Relaxed structures from a DFT study of randomly placed interstitial C atoms in RhAl (Pm-3m); 2.8 per 100 lattice sites

They can include metastable forms, forms that only their symmetry keeps from distorting, and reference structures, such as a clean host or a free molecule. Many lattices were held, and may come from another functional. Learned potentials proposed many of the starting structures, and made any amorphous part.

A periodic cell (106 Al, 6 C and 106 Rh atoms), relaxed in PBEsol with the lattice free:
218
Lattice="-0.0016 -12.2279 5.8775 2.9946 -6.12 -11.7678 14.9539 3.0585 2.9378" pbc="T T T"
Al 4.517 -7.746 -10.311
Rh 11.886 -6.16 -8.907
Rh 3.047 -12.263 -8.787
Rh 6.03 -9.283 -8.844
Rh 3.023 -9.246 -8.833
Rh 2.95 -6.173 -8.832
Rh 6.005 -6.182 -8.827
Rh 8.914 -6.183 -8.833
Al 10.459 -10.717 -7.353
Al 4.52 -8.027 -7.359
Al 7.48 -7.718 -7.354
Al 10.39 -7.66 -7.377
Al 13.083 -7.646 -7.389
C 4.479 -6.158 -7.375
Al 7.516 -4.575 -7.381
Al 10.442 -4.582 -7.398
Al 13.445 -4.587 -7.415
Al 16.485 -4.62 -7.377
Al 4.491 -4.29 -7.448
Al 4.522 -13.738 -7.286
Al 4.513 -10.769 -7.332
Al 7.508 -10.727 -7.349
C 14.945 -7.68 -7.348
Rh 2.958 -12.184 -5.863
Rh 6.027 -12.193 -5.862
Rh 8.997 -12.206 -5.884
Rh 11.967 -12.185 -5.88
Rh 2.968 -9.213 -5.868
Rh 6.015 -9.221 -5.855
Rh 8.968 -9.178 -5.878
Rh 11.911 -9.181 -5.867
Rh 14.947 -9.184 -5.875
Rh 2.964 -6.137 -5.916
Rh 6.003 -6.113 -5.911
Rh 8.951 -6.112 -5.903
Rh 11.901 -6.087 -5.91
Rh 14.937 -6.115 -5.917
Rh 2.942 -3.075 -5.889
Rh 11.951 -3.067 -5.923
Rh 14.932 -3.091 -5.912
Rh 6.024 -3.046 -5.885
Rh 8.984 -3.045 -5.889
Rh 2.983 -15.252 -5.812
Rh 5.98 -15.276 -5.824
Al 4.486 -17.13 -4.478
Al 13.435 -4.605 -4.455
Al 16.396 -1.557 -4.451
Al 7.444 -16.875 -4.436
Al 10.116 -16.836 -4.429
Al 7.544 -13.691 -4.408
Al 10.473 -13.711 -4.413
Al 13.502 -13.702 -4.415
Al 4.485 -13.379 -4.362
Al 7.521 -10.673 -4.38
Al 10.473 -10.685 -4.394
Al 13.441 -10.665 -4.398
Al 16.463 -10.674 -4.379
Al 4.487 -10.638 -4.358
Al 4.495 -7.648 -4.434
Al 7.487 -7.618 -4.439
Al 10.448 -7.625 -4.426
Al 13.407 -7.63 -4.431
Al 16.45 -7.647 -4.422
Al 16.431 -4.654 -4.443
Al 1.493 -4.632 -4.445
Al 4.494 -4.555 -4.45
Al 7.488 -4.579 -4.437
Al 10.445 -4.581 -4.435
Al 13.433 -1.572 -4.441
Al 10.45 -1.545 -4.428
C 4.476 -15.261 -4.168
Rh 2.773 -15.271 -2.966
Rh 6.176 -15.25 -2.969
Rh 15.001 -15.256 -2.966
Rh 11.985 -15.226 -2.993
Rh 2.968 -9.088 -2.963
Rh 6.017 -9.076 -2.953
Rh 3.007 -6.091 -2.986
Rh 5.994 -6.074 -2.979
Rh 8.972 -6.102 -2.956
Rh 11.943 -6.114 -2.959
Rh 14.928 -6.131 -2.97
Rh 3.002 -3.066 -2.976
Rh 8.963 -3.064 -2.959
Rh 11.945 -3.104 -2.967
Rh 14.939 -3.115 -2.974
Rh 5.991 -3.049 -2.971
Rh 9.024 -15.231 -2.933
Rh 2.812 -12.176 -2.902
Rh 6.143 -12.164 -2.901
Rh 9.044 -12.172 -2.931
Rh 11.987 -12.182 -2.933
Rh 14.956 -12.182 -2.93
Rh 8.986 -9.126 -2.937
Rh 11.947 -9.139 -2.934
Rh 14.92 -9.137 -2.95
C 4.479 -12.169 -1.619
Al 4.467 -14.027 -1.49
Al 13.455 -13.758 -1.498
Al 16.413 -13.793 -1.483
Al 7.541 -13.729 -1.463
Al 10.49 -13.734 -1.485
Al 10.478 -10.67 -1.453
Al 13.428 -10.674 -1.457
Al 1.451 -10.623 -1.453
Al 7.525 -10.62 -1.451
Al 16.362 -10.635 -1.459
Al 4.495 -10.309 -1.466
Al 1.527 -7.62 -1.5
Al 4.507 -7.565 -1.494
Al 7.495 -7.607 -1.474
Al 10.466 -7.629 -1.463
Al 13.43 -7.63 -1.468
Al 16.399 -7.619 -1.454
Al 1.546 -4.619 -1.494
Al 4.506 -4.59 -1.506
Al 7.478 -4.593 -1.493
Al 10.456 -4.602 -1.483
Al 13.445 -4.608 -1.493
Al 16.439 -4.589 -1.515
Al 1.517 -1.558 -1.513
Al 4.49 -1.565 -1.517
Al 10.452 -1.584 -1.468
Al 13.462 -1.636 -1.494
Al 7.472 -1.549 -1.483
Rh 2.969 -12.201 -0.041
Rh 6 -12.192 -0.038
Rh 8.98 -12.199 0.013
Rh 11.931 -12.229 0.004
Rh 14.856 -12.234 -0.005
Rh 11.934 -9.155 0.027
Rh 2.985 -9.094 0.027
Rh 6.015 -9.098 0.026
Rh 8.981 -9.146 0.022
Rh 14.861 -9.136 0.017
Rh 3.031 -6.114 -0.013
Rh 6.001 -6.108 -0.012
Rh 8.977 -6.126 -0.002
Rh 11.953 -6.115 -0.004
Rh 14.936 -6.09 -0.013
Rh 3.028 -3.102 -0.029
Rh 5.983 -3.094 -0.025
Rh 8.959 -3.118 -0.018
Rh 11.961 -3.125 -0.001
Rh 14.968 -3.1 -0.021
Rh 11.987 -0.157 0.012
Rh 3.004 -0.078 -0.034
Rh 5.944 -0.064 -0.038
Rh 8.959 -0.107 0.019
Rh 15.004 -0.091 -0.01
Al 1.495 -13.778 1.446
Al 4.482 -13.755 1.433
C 8.989 1.539 1.401
Al 10.849 1.507 1.443
Al 13.533 1.454 1.45
Al 7.481 -13.726 1.455
Al 1.522 -10.655 1.467
Al 4.49 -10.67 1.462
Al 7.48 -10.689 1.48
Al 10.465 -10.705 1.501
Al 13.422 -10.734 1.48
Al 16.354 -10.708 1.474
Al 1.529 -7.624 1.502
Al 4.51 -7.635 1.487
Al 7.499 -7.638 1.496
Al 10.47 -7.632 1.497
Al 13.44 -7.591 1.482
Al 1.58 -4.629 1.466
Al 4.516 -4.629 1.452
Al 7.465 -4.622 1.454
Al 10.445 -4.595 1.465
Al 13.46 -4.581 1.466
Al 4.476 -1.591 1.462
Al 7.427 -1.592 1.451
Al 10.444 -1.601 1.473
Al 13.509 -1.592 1.461
Rh 11.934 -12.316 2.93
Rh 14.939 -12.312 2.916
Rh 2.998 -12.227 2.912
Rh 5.976 -12.225 2.915
Rh 14.963 -9.145 2.939
Rh 5.997 -6.14 2.949
Rh 8.969 -6.124 2.944
Rh 11.946 -6.06 2.933
Rh 14.979 -6.038 2.936
Rh 5.969 -3.114 2.931
Rh 8.914 -3.122 2.921
Rh 11.958 -3.097 2.948
Rh 15.026 -3.087 2.911
Rh 15.035 -0.038 2.906
Rh 14.954 2.998 2.904
Rh 8.968 -12.234 2.96
Rh 3.003 -9.17 2.975
Rh 5.985 -9.173 2.952
Rh 8.979 -9.177 2.972
Rh 11.939 -9.168 2.955
Rh 3.031 -6.153 2.961
Rh 12.023 -0.041 2.952
Al 13.448 -11.064 4.421
Al 1.504 -10.703 4.424
Al 4.474 -10.701 4.421
Al 7.468 -10.703 4.434
Al 10.479 -10.746 4.447
C 13.478 -9.177 4.4
Al 4.485 -7.645 4.436
Al 7.481 -7.643 4.429
Al 10.468 -7.593 4.434
Al 13.475 -7.284 4.434
Al 10.428 -4.577 4.417
Al 13.497 -4.535 4.426
Al 13.814 -1.576 4.383
Rh 14.995 -9.16 5.877
Rh 5.944 -9.139 5.87
Rh 8.979 -9.074 5.91
Rh 12.007 -9.102 5.874
Rh 11.959 -6.019 5.908
Rh 14.997 -6.049 5.938
Al 13.489 -7.573 7.382

A periodic cell (106 Al, 6 C and 106 Rh atoms), relaxed in PBEsol with the lattice free:
218
Lattice="-2.94 12.4085 5.9147 2.9391 -6.2043 11.8293 14.6606 3.0905 0.003" pbc="T T T"
Al 13.218 4.723 1.439
Al 1.51 1.613 1.462
Al 4.433 1.576 1.464
Al 7.349 1.581 1.539
Al 10.287 1.625 1.463
Al 7.329 4.711 1.467
Al 10.265 4.736 1.458
Rh 0.019 3.131 2.945
Rh 2.954 3.13 2.95
Rh 8.798 3.207 2.937
Rh 11.753 3.242 2.919
Rh 14.682 3.184 2.933
Rh 8.781 6.226 2.945
Rh 11.737 6.231 2.939
Rh 2.943 0.048 2.956
Rh 5.886 0.028 2.958
Rh 5.873 3.144 2.958
Rh -0.008 6.12 2.977
Rh 2.93 6.161 2.967
Rh 5.855 6.203 2.957
Al 1.444 -1.488 4.402
Al 4.387 -1.484 4.405
C 10.28 0.006 4.38
Al 1.493 1.608 4.409
Al 4.418 1.583 4.412
Al 7.349 1.62 4.411
Al 13.222 1.67 4.381
Al 10.306 1.911 4.41
Al 1.473 4.642 4.445
Al 4.397 4.645 4.437
Al 7.319 4.67 4.426
Al 10.258 4.739 4.414
Al 13.22 4.722 4.413
Al 7.3 7.707 4.447
Al 10.248 7.681 4.448
Al -1.492 7.643 4.493
Al 1.446 7.678 4.484
Al 4.381 7.7 4.462
Al 13.201 7.721 4.456
Al 10.235 10.48 4.48
Al 4.383 10.756 4.507
Al 7.291 10.776 4.471
Rh 11.804 0.063 5.822
Rh 14.668 0.02 5.86
Rh 2.937 0.077 5.892
Rh 5.892 0.09 5.89
Rh 8.83 0.064 5.896
Rh 0.018 3.141 5.921
Rh 2.94 3.113 5.912
Rh 5.867 3.121 5.908
Rh 8.794 3.176 5.912
Rh 14.684 3.217 5.882
Rh 11.743 3.262 5.898
Rh 2.917 6.157 5.918
Rh 5.842 6.151 5.913
Rh 8.778 6.166 5.919
Rh 11.74 6.215 5.925
Rh 2.902 9.228 5.944
Rh 5.843 9.208 5.93
Rh 8.765 9.164 5.941
Rh -0.009 6.159 5.954
Rh -0.043 9.241 5.951
Rh 11.73 9.197 5.966
Rh 2.924 12.342 5.968
Rh 5.893 12.334 5.983
Rh 0.009 12.438 5.969
Rh 8.778 12.382 5.972
Rh 11.715 12.37 5.963
Al 10.308 -1.575 7.334
Al 13.195 1.887 7.338
Al 1.462 -1.46 7.353
Al 4.405 -1.437 7.366
Al 7.366 -1.435 7.356
C 13.218 -0.021 7.372
Al 1.476 1.588 7.384
Al 4.407 1.57 7.373
Al 7.355 1.593 7.366
Al 10.287 1.654 7.365
Al 1.468 4.643 7.422
Al 4.375 4.621 7.399
Al 7.307 4.633 7.401
Al 10.263 4.679 7.4
Al 13.217 4.727 7.405
Al 1.44 7.727 7.429
Al 4.36 7.693 7.403
Al 7.293 7.653 7.404
Al 10.267 7.669 7.411
Al 13.214 7.722 7.442
Al 7.355 10.749 7.394
Al 1.435 10.845 7.406
Al 4.398 10.816 7.407
Al 10.246 10.762 7.436
Al 13.164 10.807 7.44
Al -1.485 10.887 7.385
Al 10.263 14.039 7.398
Rh 8.831 0.088 8.84
Rh 2.913 6.168 8.844
Rh 8.808 9.136 8.848
Rh 5.841 9.211 8.836
Rh 5.869 12.419 8.846
Rh 8.821 12.422 8.828
Rh 2.917 -2.984 8.858
Rh 5.889 -2.924 8.892
Rh 8.826 -2.879 8.886
Rh 2.931 0.04 8.857
Rh 11.736 0.043 8.856
Rh 14.671 0.032 8.855
Rh 5.881 0.072 8.857
Rh 0.01 3.106 8.898
Rh 2.925 3.062 8.871
Rh 5.857 3.074 8.865
Rh 8.798 3.11 8.869
Rh 11.728 3.173 8.874
Rh 14.671 3.162 8.867
Rh 5.83 6.116 8.853
Rh 8.788 6.114 8.876
Rh -0.003 6.189 8.91
Rh 11.74 6.184 8.905
Rh 11.733 9.224 8.9
Rh -0.026 9.321 8.878
Rh 2.912 9.316 8.865
Rh 11.711 12.409 8.864
Al 4.457 -4.546 10.349
Al 13.183 -1.564 10.309
Al 4.405 -1.494 10.344
Al 16.148 -1.486 10.311
Al 4.401 1.51 10.34
Al 7.349 1.552 10.334
Al 10.279 1.583 10.326
Al 13.19 1.597 10.325
Al 16.113 1.579 10.327
Al 4.349 4.545 10.342
Al 7.276 7.638 10.288
Al 4.356 7.781 10.332
Al 7.388 10.516 10.288
Al 10.286 10.759 10.323
Al 4.409 10.88 10.299
Al 7.366 -1.461 10.359
Al 10.307 -1.484 10.353
Al 1.458 1.518 10.356
Al 1.48 4.583 10.375
Al 7.288 4.586 10.354
Al 10.26 4.621 10.367
Al 13.19 4.636 10.371
Al 10.278 7.651 10.365
Al 13.232 7.701 10.397
Al 1.463 7.816 10.351
Al 13.19 10.839 10.373
Rh 5.78 6.113 11.741
Rh 2.937 6.191 11.695
Rh 2.979 -6.086 11.831
Rh 2.955 -3.047 11.806
Rh 5.902 -3.04 11.828
Rh 14.666 -2.998 11.827
Rh 2.93 -0.051 11.826
Rh 5.878 -0.006 11.826
Rh 8.809 0.05 11.823
Rh 14.664 0.039 11.787
Rh 11.737 0.054 11.805
Rh 2.918 2.933 11.833
Rh 5.855 2.998 11.825
Rh 8.787 3.073 11.834
Rh 11.715 3.09 11.835
Rh 14.651 3.061 11.827
Rh 8.772 6.079 11.815
Rh 0.05 6.193 11.823
Rh 8.815 9.145 11.779
Rh 11.768 9.195 11.832
Rh 5.848 9.34 11.78
Rh -0.034 9.417 11.801
Rh 2.926 9.473 11.789
Rh 8.815 -3.008 11.854
Rh 11.753 -3.013 11.859
Rh 11.724 6.126 11.872
Rh 14.645 6.092 11.865
Al 7.292 7.664 12.971
Al 4.418 -1.553 13.3
Al 7.347 -1.521 13.31
Al 1.447 1.435 13.337
Al 4.389 1.444 13.329
Al 7.325 1.521 13.317
Al 10.249 1.544 13.298
Al 13.19 1.534 13.291
Al 16.136 1.522 13.288
Al 4.359 4.291 13.344
Al 7.288 4.557 13.312
Al 13.174 4.561 13.337
C 1.615 6.223 13.324
C 4.351 6.208 13.322
Al 10.25 7.643 13.336
Al 13.224 7.717 13.336
Al 1.482 8.131 13.292
Al 4.378 8.114 13.329
Al 10.224 10.49 13.276
Al 13.207 10.857 13.279
Al 1.476 4.317 13.35
Al 10.229 4.61 13.355
Rh 2.896 2.916 14.845
Rh 5.842 2.961 14.822
Rh 8.775 3.047 14.801
Rh 11.695 3.018 14.787
Rh 14.661 2.992 14.794
Rh 8.725 6.132 14.832
Rh 11.686 6.147 14.824
Rh 14.64 6.078 14.828
Rh 0.065 6.294 14.794
C 6.978 7.737 14.81
Rh 8.735 9.201 14.802
Rh 11.733 9.277 14.785
Rh 5.859 5.978 14.89
Rh 2.98 6.23 14.952
Al 4.355 4.546 16.329
Al 1.495 4.64 16.3
C 13.165 6.177 16.319
Al 4.454 7.82 16.296
Al 10.25 7.761 16.319
Al 13.246 8.074 16.297
Al 7.37 7.733 16.646

A periodic cell (106 Al, 6 C and 106 Rh atoms), relaxed in PBEsol with the lattice free:
218
Lattice="0.0005 -5.9216 11.9828 -9.0846 8.8893 5.9946 -12.122 -8.8948 -3.0023" pbc="T T T"
Rh -12.086 -8.822 -2.958
Al -13.647 -7.307 -1.495
Al -10.616 -7.373 -1.447
Rh -15.161 -5.877 -0.002
Rh -12.126 -5.886 0.013
Rh -9.08 -2.977 0
Rh -6.141 -2.984 0.008
Rh -12.12 -8.807 0.069
Rh -9.119 -5.914 0.057
Al -13.648 -7.356 1.515
Al -7.581 -4.458 1.516
Al -4.615 -4.502 1.538
Al -16.653 -4.403 1.493
Al -13.627 -4.399 1.479
Al -10.611 -4.417 1.52
Al -10.542 -1.482 1.457
Al -7.569 -1.479 1.501
Al -4.606 -1.432 1.525
Al -4.57 1.532 1.518
Al -10.605 -7.383 1.551
Al -1.551 -1.086 1.645
Rh -12.147 -8.872 3.01
Rh -9.094 -8.918 3.022
Rh -6.07 -5.951 3.026
Rh -15.14 -5.884 2.981
Rh -12.114 -5.896 3.002
Rh -9.08 -5.927 3.026
Rh -9.07 -2.964 3
Rh -6.077 -2.959 2.999
Rh -18.1 -2.941 2.986
Rh -15.129 -2.912 2.979
Rh -12.083 -2.911 2.989
Rh -3.097 -2.95 2.961
C -13.621 -1.245 2.973
Rh -15.359 -0.088 2.989
Rh -18.24 0.034 3
Rh -11.921 -0.027 2.99
Rh -9.011 0.011 2.995
Rh -6.059 0.026 3.01
Rh -9.071 2.979 3.004
Rh -6.06 2.992 3
Rh -3.095 0.095 3.061
Al -13.684 -10.35 4.499
Al -10.642 -10.373 4.474
Al -13.657 -7.402 4.465
Al -10.557 -7.419 4.489
Al -7.547 -7.44 4.504
Al -16.627 -4.404 4.462
Al -13.602 -4.421 4.488
Al -10.575 -4.439 4.489
Al -7.544 -4.441 4.489
Al -4.56 -4.43 4.475
Al -10.535 -1.492 4.52
Al -7.554 -1.478 4.492
Al -4.557 -1.472 4.487
Al -19.668 -1.433 4.537
Al -1.572 -1.439 4.5
Al -13.62 1.393 4.488
Al -10.568 1.471 4.499
Al -7.557 1.491 4.492
Al -4.564 1.539 4.517
Al -13.655 4.39 4.496
Al -7.544 4.455 4.49
Al -16.685 -1.497 4.574
Al -10.611 4.427 4.568
Al -13.585 -1.496 4.818
Al -16.672 1.434 4.855
Rh -15.224 -8.905 5.949
Rh -15.142 -5.92 5.924
Rh -12.171 -11.846 5.983
Rh -12.116 -8.897 5.956
Rh -9.011 -8.932 5.966
Rh -12.073 -5.934 5.953
Rh -8.998 -5.922 5.973
Rh -6.029 -5.936 5.99
Rh -18.194 -2.957 5.983
Rh -15.091 -2.973 6.016
Rh -12.031 -3.006 6.027
Rh -9.037 -2.98 5.994
Rh -6.052 -2.962 5.99
Rh -3.077 -2.949 5.985
Rh -0.117 -2.931 5.997
Rh -12.058 -0.021 6.027
Rh -9.049 -0.019 5.99
Rh -6.057 0.009 5.988
Rh -3.06 0.029 5.998
Rh -15.141 2.937 6.042
Rh -12.158 2.9 5.973
Rh -9.057 2.931 5.971
Rh -6.044 2.981 5.992
Rh -8.825 5.917 6.039
Rh -18.217 -0.022 6.085
Rh -15.133 -0.028 6.095
Rh -12.394 5.886 6.055
C -10.609 6.007 7.107
Al -13.957 -7.438 7.447
Al -13.681 -10.369 7.474
Al -10.57 -10.382 7.458
Al -16.713 -7.409 7.468
C -12.082 -7.414 7.458
Al -10.206 -7.427 7.486
Al -7.473 -7.435 7.489
Al -4.543 -7.435 7.48
Al -13.572 -4.465 7.485
Al -10.508 -4.469 7.49
Al -7.521 -4.453 7.487
Al -4.54 -4.454 7.488
C -18.228 -4.444 7.474
Al -16.352 -4.442 7.484
Al -1.57 -4.441 7.478
Al -19.781 -1.494 7.496
Al -16.637 -1.504 7.529
Al -10.561 -1.51 7.494
Al -7.558 -1.485 7.482
Al -4.572 -1.48 7.476
Al -13.628 1.437 7.511
Al -10.599 1.421 7.471
Al -7.574 1.48 7.484
Al -4.561 1.508 7.479
Al -10.652 4.157 7.474
Al -7.563 4.41 7.508
Al -13.574 -1.512 7.551
Al -16.67 1.465 7.579
Rh -9.213 5.968 8.93
Rh -12.139 -11.804 8.977
Rh -9.145 -11.843 8.974
Rh -15.221 -8.9 8.965
Rh -12.087 -8.892 8.96
Rh -8.998 -8.931 8.997
Rh -6.033 -8.927 8.99
Rh -18.241 -5.929 8.959
Rh -15.143 -5.938 8.972
Rh -12.05 -5.94 8.968
Rh -8.982 -5.925 9
Rh -6.019 -5.929 8.995
Rh -3.059 -5.935 9.016
Rh -18.226 -2.96 8.976
Rh -15.069 -2.973 9.004
Rh -12.044 -3.005 8.995
Rh -9.039 -2.978 8.986
Rh -6.052 -2.959 8.983
Rh -3.058 -2.963 8.986
Rh -15.127 -0.031 9.03
Rh -12.098 -0.039 8.993
Rh -9.087 -0.028 8.968
Rh -6.089 0.01 8.973
Rh -12.173 2.912 8.988
Rh -9.147 2.906 8.959
Rh -6.075 2.967 8.961
Al -16.708 -7.396 10.436
Al -13.62 -7.426 10.401
Al -16.664 -4.435 10.407
Al -10.631 1.451 10.444
Al -7.981 4.492 10.437
Al -10.579 -10.373 10.469
Al -7.554 -10.417 10.512
Al -13.637 -10.343 10.454
Al -10.521 -7.419 10.467
Al -7.537 -7.424 10.488
Al -4.586 -7.413 10.522
Al -13.575 -4.474 10.461
Al -10.538 -4.458 10.47
Al -19.792 -4.443 10.46
Al -7.535 -4.433 10.493
Al -4.554 -4.425 10.491
Al -1.534 -4.43 10.531
Al -16.632 -1.528 10.467
Al -13.583 -1.516 10.483
Al -10.583 -1.513 10.477
Al -7.57 -1.483 10.471
Al -4.581 -1.471 10.475
Al -13.635 1.445 10.494
Al -7.626 1.476 10.465
Al -10.711 4.449 10.451
Rh -15.171 -8.889 11.907
Rh -12.067 -8.896 11.921
Rh -18.253 -5.932 11.899
Rh -15.141 -5.933 11.864
Rh -12.036 -5.917 11.926
Rh -18.215 -2.958 11.916
Rh -15.085 -2.978 11.948
Rh -9.103 -0.021 11.945
Rh -9.038 -5.921 11.974
Rh -6.07 -5.904 11.995
Rh -3.105 -5.853 12.025
Rh -12.073 -2.989 11.984
Rh -9.066 -2.963 11.983
Rh -6.069 -2.942 11.984
Rh -3.061 -2.92 11.986
Rh -15.1 -0.038 11.988
Rh -12.123 -0.043 11.959
Rh -6.11 0.014 11.965
Rh -12.163 2.961 11.954
Rh -9.173 2.964 11.951
Al -13.619 -7.408 13.109
Al -16.672 -4.479 13.108
Al -10.643 1.457 13.229
Al -16.704 -7.405 13.386
Al -19.727 -4.427 13.439
Al -7.628 1.484 13.438
Al -13.592 -4.513 13.463
Al -10.556 -4.447 13.478
Al -7.564 -4.421 13.491
Al -16.619 -1.528 13.452
Al -13.601 -1.523 13.489
Al -10.601 -1.498 13.481
Al -7.596 -1.463 13.481
Al -4.584 -1.464 13.473
C -16.7 -4.383 14.972
Rh -15.078 -3.019 14.975
Rh -12.09 -2.987 14.984
Rh -12.131 -0.026 15.007
Rh -9.092 0.002 15
Rh -6.079 0.017 14.953
Rh -9.126 2.964 14.995
C -10.625 1.473 15.133
Al -7.55 1.517 16.496
Al -10.617 1.38 17.016
